Relaxed surfaces of SnCu2S2Se (Cc)

Miller indices refer to the conventional cell with roughly a = 6.7 Å, b = 11.7 Å, c = 6.7 Å, beta = 109.4°. A slab's termination, or an adsorbate's site, needn't be the most stable one. Unless it was free, the lattice is the bulk crystal's, which may come from another functional.

A (001) slab (8 Cu, 8 S, 4 Se and 4 Sn atoms), relaxed in RPBE with the first 16 atoms held:
24
Lattice="6.9117 0 0 -3.4558 5.9879 0 0 0 25.0074" pbc="T T F"
Se 2.384 1.127 5.859
S -1.079 2.88 6.031
S 2.202 4.99 6.018
Sn -2.305 4.947 6.571
Cu 4.684 0.983 6.732
Cu 1.131 3.071 6.736
S 4.488 0.999 9.155
S 1.218 3.124 9.157
Se -2.23 4.853 9.299
Sn -0.066 1.141 9.896
Cu 3.355 2.819 10.083
Cu 0.198 5.015 10.088
S 3.513 2.864 12.422
S -0.13 4.989 12.42
Se 0.065 1.135 12.564
Sn 2.229 4.847 13.161
Cu 2.566 0.981 13.375
Cu -1.275 3.145 13.357
S 2.33 0.955 15.678
S -1.14 2.964 15.681
Se 2.343 4.876 15.825
Cu 1.079 2.795 15.906
Cu -2.137 4.953 15.882
Sn 4.531 1.129 17.04

A (001) slab with H added as an adsorbate (8 Cu, 1 H, 8 S, 4 Se and 4 Sn atoms), relaxed in RPBE with the first 16 atoms held:
25
Lattice="6.9117 0 0 -3.4558 5.9879 0 0 0 25.0074" pbc="T T F"
Sn 4.519 1.131 5.475
Cu 1.073 2.797 6.608
Cu -2.141 4.95 6.631
Se 2.338 4.878 6.684
S 2.319 0.954 6.838
S -1.146 2.962 6.834
Cu 2.493 0.972 9.155
Cu -1.262 3.169 9.159
Sn 2.229 4.847 9.347
Se 0.065 1.135 9.943
S 3.513 2.864 10.085
S -0.13 4.989 10.088
Cu 3.355 2.819 12.424
Cu 0.198 5.015 12.42
Sn -0.066 1.141 12.612
Se -2.23 4.853 13.208
S 4.483 0.993 13.349
S 1.228 3.117 13.343
Cu 4.57 0.83 15.707
Cu 1.317 3.076 15.699
Sn -2.397 5.118 15.888
S -1.083 2.904 16.307
S 2.194 4.991 16.605
Se 2.39 1.135 16.752
H -1.109 2.972 17.661

A (001) slab with H added as an adsorbate (8 Cu, 1 H, 8 S, 4 Se and 4 Sn atoms), relaxed in RPBE with the first 16 atoms held:
25
Lattice="6.9117 0 0 -3.4558 5.9879 0 0 0 25.0074" pbc="T T F"
Sn 4.519 1.131 5.475
Cu 1.073 2.797 6.608
Cu -2.141 4.95 6.631
Se 2.338 4.878 6.684
S 2.319 0.954 6.838
S -1.146 2.962 6.834
Cu 2.493 0.972 9.155
Cu -1.262 3.169 9.159
Sn 2.229 4.847 9.347
Se 0.065 1.135 9.943
S 3.513 2.864 10.085
S -0.13 4.989 10.088
Cu 3.355 2.819 12.424
Cu 0.198 5.015 12.42
Sn -0.066 1.141 12.612
Se -2.23 4.853 13.208
S 4.473 1 13.313
S 1.226 3.12 13.347
Cu 4.355 0.407 15.501
Cu 1.245 3.17 15.701
Sn -2.345 5.137 15.901
H 5.254 2.262 16.338
S 2.25 5.025 16.648
Se 2.405 1.202 16.671
S -0.888 3.293 16.819
